Relaxed structures: P42/nmc HfO2(100) on Fm-3m LiI(110)

4 cells of HfO2(100) on 3 of LiI(110), with [010] along [1-1-2]; the film is strained by +2.6% and +0.4% in the plane and −1.3% along its normal. The learned potential PET-MAD placed the film on the substrate, for up to three pairs of terminations. DFT then relaxed up to 6 Å on each side of the interface, with the rest of the substrate held and the rest of the film rigid, and the same atoms of each slab alone.

The interface (44 Hf, 27 I, 27 Li and 88 O atoms), relaxed in r2SCAN+rVV10:
186
Lattice="4.2215 5.9701 0 -8.443 5.9701 0 0 0 50.4" pbc="T T F"
I -4.214 2.985 6.614
I 0.007 2.985 6.614
I -4.214 8.955 6.614
Li 0.002 0.009 7.042
Li -4.22 5.979 7.042
Li 0.002 5.98 7.042
Li -2.101 2.995 8.538
Li -6.322 8.965 8.538
Li -2.101 8.965 8.538
I -6.33 5.973 8.823
I -2.108 5.973 8.823
I 2.113 5.973 8.823
I -0.002 2.979 10.867
I -4.223 8.949 10.867
I -0.002 8.949 10.867
Li 0.001 0.003 10.954
Li -4.221 5.973 10.954
Li 0.001 5.973 10.954
Li -2.111 2.985 12.952
Li 2.111 2.985 12.952
I -6.332 5.97 12.952
I -2.111 5.97 12.952
I 2.111 5.97 12.952
Li -2.111 8.955 12.952
Li 0 0 15.063
I -4.221 2.985 15.063
I 0 2.985 15.063
Li -4.221 5.97 15.063
Li 0 5.97 15.063
I -4.221 8.955 15.063
Li -2.111 2.985 17.174
Li 2.111 2.985 17.174
I -6.332 5.97 17.174
I -2.111 5.97 17.174
I 2.111 5.97 17.174
Li -2.111 8.955 17.174
Li -4.095 6.037 19.104
Li 4.054 5.963 19.129
I 0.091 2.968 19.328
I -4.216 8.977 19.31
I -0.071 8.966 19.259
Li -0.014 5.958 19.541
I -2.353 5.881 21.227
I 2.281 6.055 21.22
Li -2.086 8.591 21.256
Li -2.123 2.96 21.39
Li 1.904 3.4 21.663
I -5.424 7.302 23.229
I -3.342 10.311 23.293
I 0.089 8.281 23.365
I -0.327 3.601 23.519
Li -4.874 4.76 24.251
Li -0.026 1.056 24.645
Li -2.31 7.444 24.599
O -1.286 1.393 25.941
O -1.214 6.581 25.908
O -4.93 5.255 25.997
O -3.35 8.091 26.008
O -7.359 6.315 26.106
O -5.468 9.404 26.081
O -2.941 3.428 26.245
Hf -1.224 4.568 26.226
O 0.823 5.159 26.187
Hf -3.625 10.216 26.23
Hf -5.495 7.279 26.286
Hf 0.919 7.31 26.282
Hf -0.255 1.222 27.711
O -0.398 3.528 27.722
Hf 1.829 4.243 27.676
Hf -4.274 4.356 27.692
Hf -2.298 7.421 27.651
O -2.378 9.744 27.722
O -6.723 8.087 27.842
O -0.335 8.177 27.787
O -4.654 11.051 27.842
O -2.351 5.317 27.85
O -4.459 6.78 27.939
O 1.783 6.652 27.991
O -0.884 1.883 29.606
O -3.007 3.389 29.582
Hf -1.094 4.255 29.634
O 1.16 4.626 29.564
O -5.114 4.854 29.568
O -7.285 6.274 29.615
O -2.797 7.944 29.56
Hf -3.256 10.16 29.634
O -0.797 6.278 29.73
Hf -5.478 7.193 29.673
Hf 0.946 7.338 29.695
O -5.059 9.218 29.694
Hf -0.044 1.239 31.361
O -0.275 3.649 31.361
Hf -4.266 4.224 31.361
Hf 2.067 4.224 31.361
O -2.401 5.145 31.363
O -4.497 6.634 31.361
O 1.836 6.634 31.361
Hf -2.155 7.209 31.361
O -6.622 8.13 31.363
O -0.29 8.13 31.363
O -2.386 9.619 31.361
O -4.512 11.115 31.363
O -0.893 1.837 33.121
O -2.993 3.32 33.122
Hf -1.128 4.24 33.12
O -5.115 4.822 33.121
O 1.217 4.822 33.121
O -7.214 6.305 33.122
O -0.882 6.305 33.122
Hf -5.349 7.225 33.12
Hf 0.983 7.225 33.12
O -3.004 7.807 33.121
O -5.103 9.29 33.122
Hf -3.239 10.21 33.12
Hf -0.044 1.239 34.879
O -0.275 3.649 34.879
Hf -4.266 4.224 34.879
Hf 2.067 4.224 34.879
O -2.401 5.145 34.881
O -4.497 6.634 34.879
O 1.836 6.634 34.879
Hf -2.155 7.209 34.879
O -6.622 8.13 34.881
O -0.29 8.13 34.881
O -2.386 9.619 34.879
O -4.512 11.115 34.881
O -0.893 1.837 36.639
O -2.993 3.32 36.64
Hf -1.128 4.24 36.639
O -5.115 4.822 36.639
O 1.217 4.822 36.639
O -7.214 6.305 36.64
O -0.882 6.305 36.64
Hf -5.349 7.225 36.639
Hf 0.983 7.225 36.639
O -3.004 7.807 36.639
O -5.103 9.29 36.64
Hf -3.239 10.21 36.639
Hf -0.044 1.239 38.398
O -0.275 3.649 38.398
Hf -4.266 4.224 38.398
Hf 2.067 4.224 38.398
O -2.401 5.145 38.4
O -4.497 6.634 38.398
O 1.836 6.634 38.398
Hf -2.155 7.209 38.398
O -6.622 8.13 38.4
O -0.29 8.13 38.4
O -2.386 9.619 38.398
O -4.512 11.115 38.4
O -2.965 3.298 40.037
O -7.186 6.283 40.037
O -0.854 6.283 40.037
O -5.076 9.268 40.037
Hf -1.179 4.267 40.054
Hf -5.4 7.252 40.054
Hf 0.932 7.252 40.054
Hf -3.289 10.237 40.054
O -0.86 1.84 40.208
O -5.081 4.825 40.208
O 1.251 4.825 40.208
O -2.97 7.81 40.208
O -0.446 3.776 41.947
O -4.668 6.761 41.947
O 1.664 6.761 41.947
O -2.557 9.746 41.947
O 1.616 2.309 41.976
O -2.606 5.294 41.976
O 3.727 5.294 41.976
O -0.495 8.279 41.976
Hf -0.395 1.494 42.228
Hf -4.617 4.479 42.228
Hf 1.716 4.479 42.228
Hf -2.506 7.464 42.228
Hf -1.495 4.511 43.476
Hf -5.716 7.496 43.476
Hf 0.616 7.496 43.476
Hf -3.606 10.481 43.476
O -1.481 2.268 43.745
O -5.702 5.253 43.745
O 0.63 5.253 43.745
O -3.592 8.238 43.745
O -3.458 3.659 43.792
O -7.679 6.644 43.792
O -1.347 6.644 43.792
O -5.569 9.629 43.792

The strained slab of P42/nmc HfO2(100) alone (44 Hf and 88 O atoms), relaxed in r2SCAN+rVV10:
132
Lattice="4.2215 5.9701 0 -8.443 5.9701 0 0 0 32" pbc="T T F"
O 0.682 5.17 7.11
O -1.236 6.709 7.095
O -3.502 8.206 7.108
O -5.594 9.5 7.095
O -1.375 1.536 7.158
O -3.047 3.504 7.227
O -4.984 5.387 7.16
O -7.398 6.307 7.228
Hf -1.379 4.686 7.4
Hf -3.734 10.31 7.4
Hf -5.51 7.331 7.462
Hf 0.839 7.353 7.461
Hf 1.681 4.312 8.68
Hf -2.363 7.55 8.68
Hf -0.267 1.257 8.77
O -0.458 3.639 8.83
Hf -4.353 4.433 8.771
O -2.44 9.791 8.831
O -6.78 8.141 8.935
O -0.349 8.279 8.934
O -2.43 5.392 8.966
O -4.751 11.064 8.966
O 1.589 6.526 9.1
O -4.479 6.904 9.101
O -0.952 1.844 10.682
O -3.004 3.425 10.747
O 1.165 4.511 10.669
O -5.131 4.889 10.681
O -7.311 6.289 10.748
O -2.718 7.972 10.67
Hf -1.086 4.292 10.785
Hf -5.51 7.205 10.834
Hf 0.955 7.392 10.833
Hf -3.268 10.163 10.785
O -0.756 6.266 10.905
O -5.018 9.194 10.906
Hf -0.051 1.245 12.487
O -0.282 3.655 12.487
Hf -4.272 4.23 12.487
Hf 2.06 4.23 12.487
O -2.408 5.152 12.489
O -4.503 6.64 12.487
O 1.829 6.64 12.487
Hf -2.162 7.215 12.487
O -6.629 8.137 12.489
O -0.297 8.137 12.489
O -2.393 9.625 12.487
O -4.518 11.122 12.489
O -0.9 1.843 14.247
O -2.999 3.327 14.248
Hf -1.135 4.247 14.247
O -5.122 4.828 14.247
O 1.211 4.828 14.247
O -7.221 6.312 14.248
O -0.888 6.312 14.248
Hf -5.356 7.232 14.247
Hf 0.976 7.232 14.247
O -3.011 7.813 14.247
O -5.11 9.297 14.248
Hf -3.245 10.217 14.247
Hf -0.051 1.245 16.006
O -0.282 3.655 16.006
Hf -4.272 4.23 16.006
Hf 2.06 4.23 16.006
O -2.408 5.152 16.008
O -4.503 6.64 16.006
O 1.829 6.64 16.006
Hf -2.162 7.215 16.006
O -6.629 8.137 16.008
O -0.297 8.137 16.008
O -2.393 9.625 16.006
O -4.518 11.122 16.008
O -0.9 1.843 17.765
O -2.999 3.327 17.767
Hf -1.135 4.247 17.765
O -5.122 4.828 17.765
O 1.211 4.828 17.765
O -7.221 6.312 17.767
O -0.888 6.312 17.767
Hf -5.356 7.232 17.765
Hf 0.976 7.232 17.765
O -3.011 7.813 17.765
O -5.11 9.297 17.767
Hf -3.245 10.217 17.765
Hf -0.051 1.245 19.524
O -0.282 3.655 19.524
Hf -4.272 4.23 19.524
Hf 2.06 4.23 19.524
O -2.408 5.152 19.526
O -4.503 6.64 19.524
O 1.829 6.64 19.524
Hf -2.162 7.215 19.524
O -6.629 8.137 19.526
O -0.297 8.137 19.526
O -2.393 9.625 19.524
O -4.518 11.122 19.526
O -2.972 3.305 21.164
Hf -1.185 4.273 21.18
O -7.193 6.29 21.164
O -0.861 6.29 21.164
Hf -5.407 7.258 21.18
Hf 0.926 7.258 21.18
O -5.082 9.275 21.164
Hf -3.296 10.243 21.18
O -0.866 1.846 21.334
O -5.088 4.831 21.334
O 1.245 4.831 21.334
O -2.977 7.816 21.334
O 1.609 2.316 23.102
O -0.453 3.783 23.074
O -2.612 5.301 23.102
O 3.72 5.301 23.102
O -4.675 6.768 23.074
O 1.658 6.768 23.074
O -0.501 8.286 23.102
O -2.564 9.753 23.074
Hf -0.402 1.5 23.355
Hf -4.623 4.485 23.355
Hf 1.709 4.485 23.355
Hf -2.512 7.47 23.355
Hf -1.501 4.517 24.602
Hf -5.723 7.502 24.602
Hf 0.609 7.502 24.602
Hf -3.612 10.487 24.602
O -1.488 2.274 24.871
O -3.465 3.665 24.918
O -5.709 5.259 24.871
O 0.623 5.259 24.871
O -7.686 6.65 24.918
O -1.354 6.65 24.918
O -3.598 8.245 24.871
O -5.575 9.635 24.918
